Relaxed structures from a DFT study of Ag at the Σ5 (310)[001] symmetric tilt grain boundary in fcc Cu

They can include metastable forms and reference structures, such as a clean host or a free molecule. Learned potentials proposed many of the starting structures, and made any amorphous part.

A periodic cell (AgCu159), relaxed in r2SCAN with the first 24 atoms held:
160
Lattice="7.1513 5.6536 0 -7.1513 5.6536 0 0 0 23.2678" pbc="T T T"
Cu 0.894 0.896 0
Cu -4.469 4.713 0
Cu -0.894 4.713 0
Cu 2.682 4.714 0
Cu -2.682 6.549 0
Cu 0.894 6.549 0
Cu 4.47 6.549 0
Cu -0.894 10.367 0
Cu -2.681 3.13 1.147
Cu 0.894 3.131 1.147
Cu -2.682 8.784 1.147
Cu 0.894 8.784 1.147
Cu -0.894 1.404 1.563
Cu -4.469 7.059 1.563
Cu -0.894 7.058 1.563
Cu 2.682 7.058 1.563
Cu -0.894 1.404 21.704
Cu -4.469 7.059 21.704
Cu -0.894 7.058 21.704
Cu 2.682 7.058 21.704
Cu -2.681 3.13 22.12
Cu 0.894 3.131 22.12
Cu -2.682 8.784 22.12
Cu 0.894 8.784 22.12
Cu -6.256 5.357 2.096
Cu -2.682 5.357 2.097
Cu 0.893 5.357 2.097
Cu 4.47 5.357 2.096
Cu -4.469 3.697 2.702
Cu -0.894 3.697 2.702
Cu 2.682 3.698 2.703
Cu -0.893 9.351 2.702
Cu 0.894 1.957 3.287
Cu -2.681 7.61 3.288
Cu 0.894 7.61 3.287
Cu 4.47 7.61 3.286
Cu -4.468 5.934 3.825
Cu -0.893 5.934 3.825
Cu 2.682 5.934 3.823
Cu 6.259 5.934 3.823
Cu -2.681 4.242 4.386
Cu 0.893 4.243 4.386
Cu 4.471 4.243 4.383
Cu 0.897 9.897 4.386
Cu -0.893 2.545 4.966
Cu 2.684 2.544 4.966
Cu -0.891 8.198 4.966
Cu 2.686 8.198 4.966
Cu 0.896 0.846 5.531
Cu -2.68 6.497 5.534
Cu 0.894 6.499 5.531
Cu 4.471 6.498 5.53
Cu -4.463 4.812 6.088
Cu -0.895 4.811 6.088
Cu 2.685 4.811 6.082
Cu -0.891 10.465 6.081
Cu 0.893 3.112 6.649
Cu -2.679 8.765 6.647
Cu 0.899 8.766 6.648
Cu -2.68 3.113 6.655
Cu -0.896 1.411 7.229
Cu -4.463 7.068 7.233
Cu -0.894 7.068 7.233
Cu 2.69 7.065 7.229
Cu -6.252 5.376 7.784
Cu -2.679 5.382 7.809
Cu 0.895 5.376 7.784
Cu 4.473 5.371 7.795
Cu -4.461 3.697 8.336
Cu -0.895 3.697 8.336
Cu 2.687 3.701 8.323
Cu -0.891 9.355 8.323
Cu 0.89 1.957 8.901
Cu -2.678 7.634 8.921
Cu 0.906 7.61 8.901
Cu 4.473 7.605 8.922
Cu 2.687 5.945 9.516
Cu 6.26 5.945 9.515
Cu -4.476 5.957 9.526
Cu -0.879 5.957 9.526
Cu 0.894 4.263 10.035
Cu 0.903 9.916 10.035
Cu -2.678 4.224 10.063
Cu 4.474 4.255 10.08
Cu -0.878 2.505 10.482
Cu 2.632 2.565 10.473
Cu -0.835 8.219 10.473
Cu 2.674 8.158 10.482
Cu 0.918 0.943 11.633
Cu -4.498 4.706 11.631
Cu -0.856 4.706 11.632
Cu 2.666 4.785 11.632
Ag -2.677 6.644 11.633
Cu 0.878 6.596 11.634
Cu 4.474 6.598 11.633
Cu -0.867 10.438 11.632
Cu -0.877 2.506 12.785
Cu 2.633 2.566 12.795
Cu -0.835 8.22 12.795
Cu 2.675 8.16 12.785
Cu -2.676 4.224 13.201
Cu 0.894 4.264 13.229
Cu 4.475 4.255 13.184
Cu 0.904 9.917 13.229
Cu 2.687 5.944 13.75
Cu 6.261 5.944 13.75
Cu -4.476 5.956 13.74
Cu -0.879 5.956 13.74
Cu -2.677 7.635 14.344
Cu 4.475 7.606 14.343
Cu 0.891 1.958 14.364
Cu 0.907 7.611 14.364
Cu -4.461 3.698 14.931
Cu -0.895 3.698 14.931
Cu 2.687 3.702 14.944
Cu -0.891 9.356 14.944
Cu -6.251 5.376 15.481
Cu -2.678 5.382 15.457
Cu 0.896 5.376 15.481
Cu 4.474 5.372 15.47
Cu -0.896 1.412 16.037
Cu -4.462 7.068 16.033
Cu -0.894 7.068 16.033
Cu 2.691 7.065 16.037
Cu -2.678 3.114 16.612
Cu 0.895 3.112 16.617
Cu -2.678 8.766 16.619
Cu 0.9 8.766 16.617
Cu -4.463 4.812 17.179
Cu -0.896 4.812 17.179
Cu 2.685 4.812 17.186
Cu -0.892 10.466 17.186
Cu 0.898 0.846 17.734
Cu -2.679 6.497 17.731
Cu 0.896 6.499 17.734
Cu 4.473 6.498 17.735
Cu -0.893 2.545 18.301
Cu 2.683 2.544 18.301
Cu -0.892 8.198 18.301
Cu 2.685 8.198 18.301
Cu -2.68 4.243 18.881
Cu 0.894 4.244 18.881
Cu 4.471 4.243 18.883
Cu 0.897 9.898 18.881
Cu -4.468 5.934 19.442
Cu -0.893 5.934 19.442
Cu 2.682 5.935 19.444
Cu 6.26 5.934 19.444
Cu 0.895 1.957 19.98
Cu -2.68 7.61 19.979
Cu 0.895 7.611 19.979
Cu 4.471 7.61 19.98
Cu -4.469 3.697 20.565
Cu -0.894 3.697 20.565
Cu 2.681 3.697 20.565
Cu -0.893 9.351 20.565
Cu -6.255 5.358 21.17
Cu -2.68 5.358 21.169
Cu 0.895 5.358 21.169
Cu 4.471 5.358 21.17

A periodic cell (AgCu159), relaxed in r2SCAN with the first 24 atoms held:
160
Lattice="7.1513 5.6536 0 -7.1513 5.6536 0 0 0 23.2678" pbc="T T T"
Cu 0.894 0.896 0
Cu -4.469 4.713 0
Cu -0.894 4.713 0
Cu 2.682 4.714 0
Cu -2.682 6.549 0
Cu 0.894 6.549 0
Cu 4.47 6.549 0
Cu -0.894 10.367 0
Cu -2.681 3.13 1.147
Cu 0.894 3.131 1.147
Cu -2.682 8.784 1.147
Cu 0.894 8.784 1.147
Cu -0.894 1.404 1.563
Cu -4.469 7.059 1.563
Cu -0.894 7.058 1.563
Cu 2.682 7.058 1.563
Cu -0.894 1.404 21.704
Cu -4.469 7.059 21.704
Cu -0.894 7.058 21.704
Cu 2.682 7.058 21.704
Cu -2.681 3.13 22.12
Cu 0.894 3.131 22.12
Cu -2.682 8.784 22.12
Cu 0.894 8.784 22.12
Cu -6.257 5.354 2.094
Cu -2.681 5.354 2.094
Cu 0.894 5.354 2.094
Cu 4.47 5.353 2.095
Cu -4.469 3.692 2.699
Cu -0.893 3.692 2.7
Cu 2.682 3.69 2.702
Cu -0.893 9.344 2.702
Cu 0.895 1.948 3.284
Cu -2.681 7.601 3.284
Cu 0.894 7.601 3.284
Cu 4.47 7.6 3.281
Cu -4.467 5.923 3.821
Cu -0.894 5.923 3.821
Cu 2.682 5.921 3.82
Cu 6.26 5.921 3.82
Cu -2.681 4.228 4.38
Cu 0.894 4.23 4.38
Cu 4.471 4.226 4.383
Cu 0.897 9.883 4.38
Cu -0.894 2.527 4.957
Cu 2.686 2.528 4.963
Cu -0.893 8.182 4.963
Cu 2.687 8.18 4.957
Cu 0.896 0.826 5.525
Cu -2.68 6.481 5.527
Cu 0.894 6.479 5.524
Cu 4.471 6.477 5.519
Cu -4.46 4.788 6.079
Cu -0.898 4.788 6.079
Cu 2.685 4.788 6.078
Cu -0.892 10.442 6.078
Cu -2.68 3.083 6.647
Cu 0.888 3.089 6.633
Cu 0.904 8.743 6.633
Cu -2.68 8.742 6.659
Cu -0.9 1.386 7.218
Cu -4.46 7.041 7.223
Cu -0.896 7.041 7.223
Cu 2.694 7.04 7.218
Cu -6.246 5.346 7.773
Cu -2.678 5.342 7.791
Cu 0.888 5.346 7.773
Cu 4.473 5.357 7.78
Cu -4.452 3.664 8.331
Cu -0.904 3.664 8.33
Cu 2.666 3.66 8.315
Cu -0.87 9.314 8.316
Cu 0.886 1.938 8.876
Cu -2.678 7.553 8.935
Cu 0.909 7.592 8.876
Cu 4.473 7.577 8.939
Cu -4.473 5.916 9.505
Cu -0.882 5.916 9.505
Cu 2.629 5.949 9.507
Cu 6.319 5.949 9.508
Cu 0.886 4.22 10.027
Cu 0.912 9.874 10.028
Cu -2.677 4.229 10.084
Ag 4.474 4.219 10.195
Cu -0.876 2.502 10.495
Cu 2.593 2.457 10.49
Cu -0.796 8.111 10.491
Cu 2.673 8.156 10.495
Cu -4.489 4.771 11.628
Cu -0.864 4.771 11.628
Cu -2.677 6.605 11.621
Cu 0.928 0.994 11.733
Cu 2.551 4.826 11.678
Cu 0.868 6.648 11.735
Cu 4.475 6.636 11.722
Cu -0.754 10.478 11.678
Cu -0.89 2.554 12.794
Cu 2.709 2.586 12.783
Cu -0.91 8.239 12.784
Cu 2.689 8.207 12.795
Cu -2.676 4.278 13.185
Cu 4.475 4.327 13.174
Cu 0.867 4.269 13.264
Cu 0.932 9.923 13.264
Cu -4.446 5.99 13.729
Cu -0.909 5.99 13.729
Cu 2.673 5.985 13.77
Cu 6.274 5.985 13.77
Cu 0.913 1.985 14.348
Cu 0.885 7.639 14.348
Cu 4.475 7.637 14.353
Cu -2.676 7.659 14.351
Cu -4.448 3.722 14.944
Cu -0.907 3.722 14.944
Cu 2.693 3.731 14.937
Cu -0.897 9.385 14.937
Cu -6.24 5.404 15.485
Cu -2.678 5.404 15.466
Cu 0.886 5.404 15.485
Cu 4.474 5.401 15.475
Cu -0.886 1.437 16.041
Cu -4.459 7.091 16.035
Cu -0.896 7.091 16.035
Cu 2.682 7.091 16.041
Cu -2.678 3.13 16.623
Cu 0.898 3.133 16.612
Cu -2.678 8.789 16.621
Cu 0.897 8.787 16.612
Cu -4.462 4.83 17.186
Cu -0.896 4.83 17.186
Cu 2.682 4.832 17.183
Cu -0.89 10.485 17.184
Cu 0.901 0.863 17.737
Cu -2.679 6.515 17.735
Cu 0.893 6.517 17.737
Cu 4.473 6.514 17.735
Cu -0.89 2.559 18.304
Cu 2.684 2.56 18.302
Cu -0.892 8.214 18.302
Cu 2.682 8.213 18.305
Cu -2.68 4.255 18.886
Cu 0.894 4.255 18.881
Cu 4.471 4.257 18.883
Cu 0.896 9.909 18.881
Cu -4.468 5.945 19.445
Cu -0.893 5.945 19.445
Cu 2.682 5.944 19.443
Cu 6.26 5.944 19.444
Cu 0.896 1.965 19.981
Cu -2.68 7.619 19.98
Cu 0.894 7.619 19.981
Cu 4.471 7.618 19.98
Cu -4.47 3.704 20.569
Cu -0.893 3.704 20.568
Cu 2.682 3.704 20.567
Cu -0.893 9.358 20.567
Cu -6.256 5.361 21.17
Cu -2.68 5.361 21.171
Cu 0.895 5.362 21.17
Cu 4.471 5.361 21.17

A periodic cell (AgCu159), relaxed in r2SCAN with the first 24 atoms held:
160
Lattice="7.1513 5.6536 0 -7.1513 5.6536 0 0 0 23.2678" pbc="T T T"
Cu 0.894 0.896 0
Cu -4.469 4.713 0
Cu -0.894 4.713 0
Cu 2.682 4.714 0
Cu -2.682 6.549 0
Cu 0.894 6.549 0
Cu 4.47 6.549 0
Cu -0.894 10.367 0
Cu -2.681 3.13 1.147
Cu 0.894 3.131 1.147
Cu -2.682 8.784 1.147
Cu 0.894 8.784 1.147
Cu -0.894 1.404 1.563
Cu -4.469 7.059 1.563
Cu -0.894 7.058 1.563
Cu 2.682 7.058 1.563
Cu -0.894 1.404 21.704
Cu -4.469 7.059 21.704
Cu -0.894 7.058 21.704
Cu 2.682 7.058 21.704
Cu -2.681 3.13 22.12
Cu 0.894 3.131 22.12
Cu -2.682 8.784 22.12
Cu 0.894 8.784 22.12
Cu -6.254 5.358 2.092
Cu -2.678 5.357 2.097
Cu 0.891 5.357 2.097
Cu 4.467 5.358 2.093
Cu -4.465 3.698 2.7
Cu -0.893 3.695 2.704
Cu 2.679 3.698 2.701
Cu -0.893 9.357 2.694
Cu 0.893 1.955 3.286
Cu -2.681 7.612 3.283
Cu 0.895 7.612 3.283
Cu 4.471 7.609 3.286
Cu -4.464 5.934 3.821
Cu -0.892 5.933 3.826
Cu 2.679 5.934 3.821
Cu 6.259 5.936 3.82
Cu -2.675 4.24 4.388
Cu 0.89 4.239 4.389
Cu 4.467 4.248 4.374
Cu 0.9 9.903 4.373
Cu -0.891 8.21 4.947
Cu -0.892 2.539 4.972
Cu 2.68 2.544 4.961
Cu 2.688 8.198 4.961
Cu 0.9 0.843 5.53
Cu -2.678 6.501 5.524
Cu 0.894 6.501 5.524
Cu 4.467 6.496 5.53
Cu -4.456 4.811 6.079
Cu -0.891 4.805 6.097
Cu 2.675 4.81 6.079
Cu -0.891 10.473 6.073
Cu -2.686 8.784 6.625
Cu 0.904 8.784 6.625
Cu -2.679 3.1 6.66
Cu 0.895 3.1 6.66
Cu -0.89 1.399 7.238
Cu -4.457 7.07 7.228
Cu -0.89 7.095 7.189
Cu 2.676 7.069 7.228
Cu -6.23 5.379 7.787
Cu -2.682 5.371 7.783
Cu 0.901 5.37 7.782
Cu 4.449 5.378 7.788
Cu -0.89 3.646 8.341
Cu -4.452 3.706 8.34
Cu 2.673 3.705 8.341
Cu -0.889 9.384 8.307
Cu 0.928 1.929 8.942
Cu 4.444 7.582 8.942
Cu -2.682 7.699 8.874
Cu 0.904 7.699 8.873
Cu 6.262 5.946 9.499
Cu -4.396 5.958 9.536
Cu 2.617 5.957 9.536
Ag -0.889 5.993 9.627
Cu -2.698 4.161 10.101
Cu 0.919 4.16 10.102
Cu 4.456 4.323 10.066
Cu 0.918 9.977 10.065
Cu -0.89 2.473 10.498
Cu 2.749 2.52 10.503
Cu 2.624 8.173 10.503
Cu -0.887 8.345 10.503
Cu 0.947 0.966 11.633
Cu -4.451 4.766 11.648
Cu 2.674 4.766 11.648
Cu 4.427 6.619 11.635
Cu -0.889 4.646 11.719
Cu -0.888 10.511 11.651
Cu -2.671 6.594 11.762
Cu 0.893 6.593 11.762
Cu -0.888 2.464 12.805
Cu 2.687 2.531 12.801
Cu -0.889 8.202 12.793
Cu 2.687 8.184 12.8
Cu -2.689 4.232 13.241
Cu 0.912 4.232 13.241
Cu 4.477 4.259 13.204
Cu 0.898 9.912 13.204
Cu -0.89 5.955 13.747
Cu 6.262 5.932 13.793
Cu -4.464 5.95 13.754
Cu 2.685 5.95 13.754
Cu 0.905 1.949 14.365
Cu -2.674 7.615 14.355
Cu 0.896 7.615 14.355
Cu 4.47 7.602 14.364
Cu -4.472 3.695 14.947
Cu -0.889 3.691 14.934
Cu 2.693 3.695 14.947
Cu -0.89 9.345 14.947
Cu -6.249 5.368 15.484
Cu -2.676 5.374 15.48
Cu 0.897 5.374 15.48
Cu 4.47 5.368 15.484
Cu -0.89 1.412 16.048
Cu -4.462 7.063 16.044
Cu -0.89 7.062 16.042
Cu 2.682 7.063 16.044
Cu -2.678 3.109 16.62
Cu 0.898 3.11 16.62
Cu -2.677 8.76 16.624
Cu 0.896 8.76 16.624
Cu -4.466 4.808 17.189
Cu -0.891 4.806 17.184
Cu 2.683 4.808 17.189
Cu -0.891 10.463 17.189
Cu 0.898 0.843 17.74
Cu -2.677 6.494 17.74
Cu 0.896 6.495 17.74
Cu 4.471 6.496 17.74
Cu -0.892 2.543 18.306
Cu 2.684 2.542 18.306
Cu -0.892 8.195 18.307
Cu 2.683 8.196 18.306
Cu -2.68 4.24 18.885
Cu 0.895 4.241 18.885
Cu 4.471 4.242 18.886
Cu 0.895 9.895 18.886
Cu -4.467 5.933 19.447
Cu -0.893 5.931 19.445
Cu 2.682 5.933 19.446
Cu 6.259 5.933 19.446
Cu 0.895 1.955 19.982
Cu -2.68 7.609 19.982
Cu 0.895 7.609 19.982
Cu 4.471 7.609 19.982
Cu -4.469 3.697 20.568
Cu -0.894 3.697 20.568
Cu 2.682 3.697 20.567
Cu -0.894 9.351 20.568
Cu -6.256 5.358 21.172
Cu -2.68 5.357 21.172
Cu 0.895 5.357 21.171
Cu 4.471 5.358 21.171

A periodic cell (AgCu159), relaxed in r2SCAN with the first 24 atoms held:
160
Lattice="7.1513 5.6536 0 -7.1513 5.6536 0 0 0 23.2678" pbc="T T T"
Cu 0.894 0.896 0
Cu -4.469 4.713 0
Cu -0.894 4.713 0
Cu 2.682 4.714 0
Cu -2.682 6.549 0
Cu 0.894 6.549 0
Cu 4.47 6.549 0
Cu -0.894 10.367 0
Cu -2.681 3.13 1.147
Cu 0.894 3.131 1.147
Cu -2.682 8.784 1.147
Cu 0.894 8.784 1.147
Cu -0.894 1.404 1.563
Cu -4.469 7.059 1.563
Cu -0.894 7.058 1.563
Cu 2.682 7.058 1.563
Cu -0.894 1.404 21.704
Cu -4.469 7.059 21.704
Cu -0.894 7.058 21.704
Cu 2.682 7.058 21.704
Cu -2.681 3.13 22.12
Cu 0.894 3.131 22.12
Cu -2.682 8.784 22.12
Cu 0.894 8.784 22.12
Cu -6.255 5.356 2.091
Cu -2.68 5.355 2.095
Cu 0.892 5.355 2.095
Cu 4.468 5.355 2.091
Cu -4.467 3.694 2.698
Cu -0.893 3.692 2.702
Cu 2.68 3.694 2.698
Cu -0.893 9.349 2.695
Cu 0.893 1.951 3.281
Cu -2.681 7.604 3.283
Cu 0.894 7.604 3.282
Cu 4.471 7.604 3.281
Cu -4.466 5.927 3.818
Cu -0.893 5.926 3.823
Cu 2.681 5.927 3.818
Cu 6.259 5.928 3.814
Cu -2.679 4.233 4.383
Cu 0.892 4.233 4.383
Cu 4.47 4.236 4.37
Cu 0.896 9.89 4.37
Cu -0.892 2.531 4.963
Cu 2.682 2.534 4.954
Cu -0.892 8.191 4.953
Cu 2.686 8.187 4.954
Cu 0.894 0.832 5.518
Cu -2.681 6.487 5.524
Cu 0.896 6.487 5.524
Cu 4.472 6.485 5.519
Cu -4.467 4.795 6.073
Cu -0.891 4.792 6.085
Cu 2.684 4.795 6.073
Cu -0.891 10.459 6.066
Cu -2.683 3.088 6.647
Cu 0.898 3.088 6.647
Cu -2.683 8.764 6.624
Cu 0.899 8.763 6.624
Cu -0.891 1.394 7.23
Cu -4.475 7.05 7.212
Cu 2.693 7.049 7.212
Cu -0.891 7.055 7.206
Cu -2.691 5.341 7.777
Cu 0.908 5.341 7.776
Cu -6.248 5.371 7.78
Cu 4.467 5.371 7.779
Cu -0.89 3.644 8.323
Cu -4.469 3.684 8.331
Cu 2.688 3.685 8.331
Cu -0.89 9.36 8.297
Cu -2.701 7.598 8.835
Cu 0.919 7.598 8.835
Cu 0.919 1.943 8.936
Cu 4.451 7.596 8.936
Cu -0.891 5.842 9.425
Cu -4.444 5.943 9.526
Cu 2.664 5.943 9.525
Cu 6.262 5.959 9.512
Cu 4.472 4.296 10.035
Cu 0.9 9.948 10.036
Cu -2.695 4.221 10.076
Cu 0.915 4.221 10.077
Cu -0.89 2.522 10.487
Cu 2.748 2.512 10.489
Cu 2.624 8.165 10.489
Ag -0.892 8.08 10.562
Cu 0.924 0.973 11.622
Cu -4.492 4.744 11.636
Cu 2.715 4.745 11.636
Cu -0.889 4.794 11.613
Cu 4.449 6.628 11.623
Cu -0.889 10.489 11.652
Cu -2.754 6.542 11.819
Cu 0.973 6.543 11.819
Cu -0.888 2.534 12.781
Cu 2.677 2.542 12.795
Cu 2.695 8.195 12.795
Cu -0.887 8.225 12.944
Cu -2.674 4.255 13.199
Cu 0.897 4.256 13.199
Cu 4.482 4.268 13.23
Cu 0.892 9.922 13.23
Cu -4.478 5.955 13.748
Cu -0.89 5.952 13.748
Cu 2.699 5.954 13.748
Cu 6.262 5.968 13.769
Cu 0.896 1.971 14.355
Cu -2.704 7.619 14.38
Cu 0.927 7.619 14.381
Cu 4.478 7.624 14.354
Cu -4.46 3.708 14.943
Cu -0.89 3.701 14.933
Cu 2.681 3.708 14.943
Cu -0.89 9.389 15.003
Cu -6.247 5.388 15.49
Cu -2.678 5.378 15.474
Cu 0.898 5.378 15.474
Cu 4.468 5.388 15.49
Cu -0.89 1.42 16.047
Cu -4.473 7.072 16.048
Cu -0.89 7.076 16.034
Cu 2.693 7.071 16.048
Cu -2.676 3.118 16.621
Cu 0.894 3.118 16.622
Cu -2.686 8.774 16.632
Cu 0.905 8.774 16.632
Cu -4.463 4.817 17.19
Cu -0.892 4.817 17.181
Cu 2.68 4.817 17.191
Cu -0.892 10.48 17.211
Cu 0.897 0.851 17.746
Cu -2.677 6.503 17.735
Cu 0.895 6.503 17.735
Cu 4.472 6.505 17.747
Cu -0.892 2.55 18.309
Cu 2.681 2.549 18.309
Cu -0.892 8.203 18.304
Cu 2.686 8.203 18.309
Cu -2.678 4.247 18.886
Cu 0.893 4.248 18.886
Cu 4.468 4.248 18.891
Cu 0.898 9.902 18.891
Cu -4.466 5.937 19.448
Cu -0.893 5.938 19.444
Cu 2.68 5.937 19.447
Cu 6.258 5.94 19.456
Cu 0.895 1.96 19.985
Cu -2.68 7.612 19.981
Cu 0.894 7.613 19.981
Cu 4.47 7.613 19.985
Cu -4.468 3.7 20.57
Cu -0.894 3.701 20.57
Cu 2.68 3.7 20.57
Cu -0.894 9.353 20.569
Cu -6.255 5.359 21.174
Cu -2.679 5.359 21.172
Cu 0.894 5.36 21.172
Cu 4.469 5.359 21.174

A periodic cell (AgCu159), relaxed in r2SCAN with the first 24 atoms held:
160
Lattice="7.1513 5.6536 0 -7.1513 5.6536 0 0 0 23.2678" pbc="T T T"
Cu 0.894 0.896 0
Cu -4.469 4.713 0
Cu -0.894 4.713 0
Cu 2.682 4.714 0
Cu -2.682 6.549 0
Cu 0.894 6.549 0
Cu 4.47 6.549 0
Cu -0.894 10.367 0
Cu -2.681 3.13 1.147
Cu 0.894 3.131 1.147
Cu -2.682 8.784 1.147
Cu 0.894 8.784 1.147
Cu -0.894 1.404 1.563
Cu -4.469 7.059 1.563
Cu -0.894 7.058 1.563
Cu 2.682 7.058 1.563
Cu -0.894 1.404 21.704
Cu -4.469 7.059 21.704
Cu -0.894 7.058 21.704
Cu 2.682 7.058 21.704
Cu -2.681 3.13 22.12
Cu 0.894 3.131 22.12
Cu -2.682 8.784 22.12
Cu 0.894 8.784 22.12
Cu -6.256 5.356 2.095
Cu -2.681 5.356 2.096
Cu 0.894 5.356 2.095
Cu 4.47 5.356 2.093
Cu -4.468 3.696 2.701
Cu -0.894 3.696 2.702
Cu 2.682 3.695 2.698
Cu -0.893 9.349 2.697
Cu 0.892 1.953 3.283
Cu -2.681 7.606 3.285
Cu 0.896 7.607 3.283
Cu 4.47 7.606 3.286
Cu -4.469 5.932 3.823
Cu -0.892 5.931 3.823
Cu 2.685 5.928 3.82
Cu 6.256 5.928 3.82
Cu -2.681 4.24 4.385
Cu 0.896 4.238 4.38
Cu 4.471 4.238 4.376
Cu 0.894 9.892 4.38
Cu -0.895 2.537 4.962
Cu 2.682 2.541 4.957
Cu -0.89 8.195 4.958
Cu 2.688 8.191 4.962
Cu 0.885 0.838 5.521
Cu -2.68 6.497 5.533
Cu 0.906 6.491 5.521
Cu 4.471 6.486 5.532
Cu -4.469 4.802 6.077
Cu -0.888 4.801 6.077
Cu 2.688 4.804 6.085
Cu -0.895 10.458 6.085
Cu -2.68 3.095 6.648
Cu 0.891 3.109 6.64
Cu -2.68 8.775 6.634
Cu 0.901 8.763 6.641
Cu -0.9 1.405 7.232
Cu -4.495 7.055 7.202
Cu -0.861 7.055 7.202
Cu 2.694 7.059 7.232
Cu -2.679 5.329 7.771
Cu -6.261 5.373 7.785
Cu 0.904 5.373 7.785
Cu 4.473 5.368 7.815
Cu -4.467 3.695 8.334
Cu -0.888 3.695 8.334
Cu 2.656 3.721 8.348
Cu -0.86 9.375 8.348
Cu 0.881 1.968 8.895
Cu 0.915 7.622 8.896
Cu 4.474 7.619 8.934
Ag -2.678 7.591 9.015
Cu -4.551 5.928 9.544
Cu -0.804 5.929 9.544
Cu 2.677 5.965 9.542
Cu 6.271 5.965 9.542
Cu -2.677 4.284 10.061
Cu 0.893 4.261 10.074
Cu 4.475 4.309 10.12
Cu 0.904 9.914 10.074
Cu -0.885 2.539 10.493
Cu 2.556 2.536 10.548
Cu -0.759 8.189 10.548
Cu 2.682 8.193 10.494
Cu -4.459 4.767 11.649
Cu -0.894 4.768 11.649
Cu 4.475 6.606 11.638
Cu 0.887 0.944 11.7
Cu 2.673 4.774 11.653
Cu -2.677 6.601 11.749
Cu 0.91 6.598 11.701
Cu -0.874 10.427 11.653
Cu -0.896 2.53 12.792
Cu 2.699 2.541 12.824
Cu -0.901 8.194 12.824
Cu 2.696 8.183 12.792
Cu -2.676 4.254 13.217
Cu 0.895 4.253 13.217
Cu 4.475 4.269 13.21
Cu 0.904 9.906 13.217
Cu -4.465 5.956 13.754
Cu -0.891 5.956 13.754
Cu 2.685 5.957 13.754
Cu 6.263 5.957 13.754
Cu 0.896 1.965 14.355
Cu -2.676 7.62 14.372
Cu 0.902 7.618 14.354
Cu 4.475 7.615 14.356
Cu -4.464 3.701 14.94
Cu -0.891 3.701 14.94
Cu 2.686 3.71 14.951
Cu -0.89 9.364 14.951
Cu -6.251 5.38 15.478
Cu -2.677 5.378 15.479
Cu 0.896 5.38 15.478
Cu 4.474 5.381 15.48
Cu -0.89 1.415 16.041
Cu -4.468 7.072 16.041
Cu -0.888 7.072 16.042
Cu 2.686 7.069 16.041
Cu -2.678 3.114 16.62
Cu 0.896 3.115 16.62
Cu -2.678 8.771 16.626
Cu 0.899 8.769 16.62
Cu -4.466 4.814 17.185
Cu -0.892 4.814 17.185
Cu 2.683 4.816 17.19
Cu -0.89 10.47 17.19
Cu 0.897 0.847 17.738
Cu -2.679 6.502 17.737
Cu 0.897 6.501 17.738
Cu 4.473 6.501 17.739
Cu -0.892 2.546 18.305
Cu 2.683 2.547 18.305
Cu -0.891 8.201 18.305
Cu 2.684 8.2 18.305
Cu -2.68 4.245 18.884
Cu 0.894 4.245 18.884
Cu 4.471 4.246 18.887
Cu 0.897 9.899 18.885
Cu -4.468 5.936 19.445
Cu -0.893 5.936 19.445
Cu 2.683 5.936 19.447
Cu 6.259 5.936 19.447
Cu 0.895 1.958 19.982
Cu -2.68 7.612 19.981
Cu 0.895 7.612 19.981
Cu 4.471 7.612 19.981
Cu -4.469 3.699 20.568
Cu -0.894 3.699 20.567
Cu 2.681 3.699 20.568
Cu -0.893 9.353 20.568
Cu -6.255 5.359 21.171
Cu -2.68 5.359 21.171
Cu 0.895 5.359 21.171
Cu 4.471 5.359 21.172
